Relaxed point defects in Ti3Au4Sn4 (I-42m)

Each is one defect in a periodic cell, named by the atoms that it adds and removes. Nearby atoms may have rearranged, and its site needn't be the most stable one. Unless it was free, the lattice is the bulk crystal's, which may come from another functional.

One Sn vacancy (Au24Sn23Ti18), relaxed in r2SCAN:
65
Lattice="3.1418 -9.4254 -6.2763 -9.4254 3.1418 -6.2763 21.9926 3.1418 6.2763" pbc="T T T"
Au -4.859 -4.862 -10.789
Sn -3.133 -3.126 -9.639
Ti -3.092 -6.241 -9.444
Ti -6.234 -3.094 -9.439
Sn 0.026 -6.283 -9.157
Au 4.589 -4.657 -7.875
Au -1.656 -4.59 -7.889
Au -4.587 -1.652 -7.878
Au 1.681 -7.977 -7.848
Ti 9.322 -3.069 -6.375
Sn 9.427 -6.27 -6.282
Ti 3.129 -3.151 -6.278
Sn 12.552 -3.17 -6.266
Ti -3.127 -3.13 -6.259
Sn -0.007 -3.128 -6.257
Sn 6.248 -3.111 -6.317
Sn -3.114 0.002 -6.259
Sn 3.14 -6.316 -6.232
Ti 15.703 -3.152 -6.124
Au 1.671 -4.591 -4.65
Au 7.941 -4.583 -4.7
Au 4.6 -1.675 -4.656
Au 10.829 -1.678 -4.719
Au -4.584 1.674 -4.653
Au 1.7 1.651 -4.687
Au -1.672 -1.674 -4.623
Au 14.258 -4.6 -4.547
Sn 12.592 -0.062 -3.468
Sn 6.274 0 -3.368
Sn 12.56 -6.307 -3.337
Sn 0.013 0.002 -3.348
Ti 15.654 -6.365 -3.197
Ti 9.413 -6.277 -3.164
Ti 12.501 -3.19 -3.204
Ti 6.28 -3.133 -3.138
Ti 3.134 -0.014 -3.111
Ti 9.42 -0.012 -3.141
Ti 0.001 3.109 -3.138
Ti 6.268 3.127 -3.133
Sn 3.136 -3.127 -2.874
Sn 9.406 -3.145 -2.916
Sn 3.138 3.116 -2.903
Au 17.276 -4.735 -1.748
Au 14.121 -1.572 -1.741
Au 11.139 1.414 -1.654
Au 7.7 4.853 -1.657
Au 11.071 -4.829 -1.62
Au 1.456 -1.463 -1.563
Au 7.753 -1.464 -1.614
Au 4.808 1.457 -1.595
Ti 12.635 -0.109 -0.09
Sn 12.592 -3.172 -0.039
Sn 18.795 -3.117 -0.049
Sn 15.735 -0.055 -0.044
Sn 3.124 0.008 0.04
Ti 6.29 -0.003 0.005
Sn 9.448 -0.009 -0.002
Sn 12.545 3.12 0.015
Au 17.384 -1.468 1.628
Au 14.029 1.395 1.566
Au 7.763 1.466 1.609
Sn 15.65 3.164 2.803
Ti 22.005 0.002 3.169
Ti 18.853 3.154 3.164
Sn 18.847 -0.006 3.406
